Relaxed surfaces of Ta2Pd3 (I4/mmm)

Miller indices refer to the conventional cell with roughly a = 2.8 Å, c = 20.0 Å. A slab's termination, or an adsorbate's site, needn't be the most stable one. Unless it was free, the lattice is the bulk crystal's, which may come from another functional.

A (001) slab (3 Pd and 2 Ta atoms), relaxed in RPBE:
5
Lattice="2.8677 0 0 0 2.8677 0 0 0 22.8743" pbc="T T F"
Pd 0 0 7.477
Ta 1.434 1.434 9.385
Pd 0 0 11.437
Ta 1.434 1.434 13.49
Pd 0 0 15.397

A (001) slab with H added as an adsorbate (1 H, 15 Pd and 10 Ta atoms), relaxed in RPBE with the first 15 atoms held:
26
Lattice="2.8677 5.7354 0 -5.7354 2.8677 0 0 0 22.8743" pbc="T T F"
Pd 0 0 6.227
Pd -2.868 2.868 6.227
Pd 0 2.868 6.227
Pd -2.868 5.735 6.227
Pd 0 5.735 6.227
Ta -1.434 1.434 8.135
Ta -4.302 4.302 8.135
Ta -1.434 4.302 8.135
Ta 1.434 4.302 8.135
Ta -1.434 7.169 8.135
Pd 0 0 10.187
Pd -2.868 2.868 10.187
Pd 0 2.868 10.187
Pd -2.868 5.735 10.187
Pd 0 5.735 10.187
Ta -4.301 4.3 12.229
Ta -1.433 4.303 12.23
Ta 1.433 4.3 12.23
Ta -1.436 7.169 12.23
Ta -1.434 1.434 12.272
Pd -2.869 5.733 14.124
Pd -2.885 2.886 14.17
Pd 0.019 2.883 14.17
Pd -0.018 5.718 14.17
Pd -2.851 8.585 14.17
H -1.427 1.431 14.356

A (001) slab with H added as an adsorbate (1 H, 15 Pd and 10 Ta atoms), relaxed in RPBE with the first 15 atoms held:
26
Lattice="2.8677 5.7354 0 -5.7354 2.8677 0 0 0 22.8743" pbc="T T F"
Pd 0 0 6.227
Pd -2.868 2.868 6.227
Pd 0 2.868 6.227
Pd -2.868 5.735 6.227
Pd 0 5.735 6.227
Ta -1.434 1.434 8.135
Ta -4.302 4.302 8.135
Ta -1.434 4.302 8.135
Ta 1.434 4.302 8.135
Ta -1.434 7.169 8.135
Pd 0 0 10.187
Pd -2.868 2.868 10.187
Pd 0 2.868 10.187
Pd -2.868 5.735 10.187
Pd 0 5.735 10.187
Ta -1.437 4.302 12.221
Ta 1.434 4.302 12.207
Ta -1.431 7.169 12.221
Ta -1.427 1.438 12.264
Ta -4.309 4.297 12.264
Pd -2.868 2.868 14.14
Pd -0.012 5.715 14.123
Pd -2.856 5.756 14.123
Pd -0.009 0.032 14.193
Pd 0.009 2.836 14.193
H 0 1.434 15.276

A (001) slab with H added as an adsorbate (1 H, 15 Pd and 10 Ta atoms), relaxed in RPBE with the first 15 atoms held:
26
Lattice="2.8677 5.7354 0 -5.7354 2.8677 0 0 0 22.8743" pbc="T T F"
Pd 0 0 6.227
Pd -2.868 2.868 6.227
Pd 0 2.868 6.227
Pd -2.868 5.735 6.227
Pd 0 5.735 6.227
Ta -1.434 1.434 8.135
Ta -4.302 4.302 8.135
Ta -1.434 4.302 8.135
Ta 1.434 4.302 8.135
Ta -1.434 7.169 8.135
Pd 0 0 10.187
Pd -2.868 2.868 10.187
Pd 0 2.868 10.187
Pd -2.868 5.735 10.187
Pd 0 5.735 10.187
Ta -1.426 1.437 12.248
Ta -4.299 4.294 12.248
Ta -1.434 4.302 12.238
Ta 1.431 4.309 12.248
Ta -1.442 7.166 12.248
Pd 0 0 14.153
Pd -2.874 2.866 14.151
Pd 0.002 2.861 14.151
Pd -2.87 5.742 14.151
Pd 0.006 5.737 14.151
H 0 0 15.776

A (001) slab with CO added as an adsorbate (1 C, 1 O, 15 Pd and 10 Ta atoms), relaxed in RPBE with the first 15 atoms held:
27
Lattice="2.8677 5.7354 0 -5.7354 2.8677 0 0 0 22.8743" pbc="T T F"
Pd 0 0 6.227
Pd -2.868 2.868 6.227
Pd 0 2.868 6.227
Pd -2.868 5.735 6.227
Pd 0 5.735 6.227
Ta -1.434 1.434 8.135
Ta -4.302 4.302 8.135
Ta -1.434 4.302 8.135
Ta 1.434 4.302 8.135
Ta -1.434 7.169 8.135
Pd 0 0 10.187
Pd -2.868 2.868 10.187
Pd 0 2.868 10.187
Pd -2.868 5.735 10.187
Pd 0 5.735 10.187
Ta -1.443 1.437 12.233
Ta -4.296 4.298 12.234
Ta -1.42 4.301 12.234
Ta 1.432 4.301 12.244
Ta -1.452 7.169 12.235
Pd -2.87 2.868 14.132
Pd -2.857 5.739 14.147
Pd -0.015 5.731 14.145
Pd -0.01 0.06 14.221
Pd 0.006 2.807 14.22
C -0.012 1.43 15.848
O -0.02 1.432 17.014

A (001) slab with CO added as an adsorbate (1 C, 1 O, 15 Pd and 10 Ta atoms), relaxed in RPBE with the first 15 atoms held:
27
Lattice="2.8677 5.7354 0 -5.7354 2.8677 0 0 0 22.8743" pbc="T T F"
Pd 0 0 6.227
Pd -2.868 2.868 6.227
Pd 0 2.868 6.227
Pd -2.868 5.735 6.227
Pd 0 5.735 6.227
Ta -1.434 1.434 8.135
Ta -4.302 4.302 8.135
Ta -1.434 4.302 8.135
Ta 1.434 4.302 8.135
Ta -1.434 7.169 8.135
Pd 0 0 10.187
Pd -2.868 2.868 10.187
Pd 0 2.868 10.187
Pd -2.868 5.735 10.187
Pd 0 5.735 10.187
Ta -1.442 1.423 12.236
Ta -4.301 4.301 12.233
Ta -1.425 4.313 12.236
Ta 1.424 4.31 12.236
Ta -1.422 7.16 12.235
Pd -5.731 2.866 14.133
Pd -2.865 2.872 14.134
Pd -0.002 2.863 14.133
Pd -2.872 5.737 14.134
Pd 0 5.735 14.336
C 0.025 5.716 16.312
O 0.042 5.703 17.466

A (001) slab (6 Pd and 4 Ta atoms), relaxed in r2SCAN:
10
Lattice="2.8242 0 0 0 2.8242 0 0 0 32.7447" pbc="T T F"
Pd 0 0 7.484
Ta 1.412 1.412 9.373
Pd 0 0 11.395
Ta 1.412 1.412 13.429
Pd 0 0 15.351
Pd 1.412 1.412 17.394
Ta 0 0 19.316
Pd 1.412 1.412 21.35
Ta 0 0 23.371
Pd 1.412 1.412 25.261
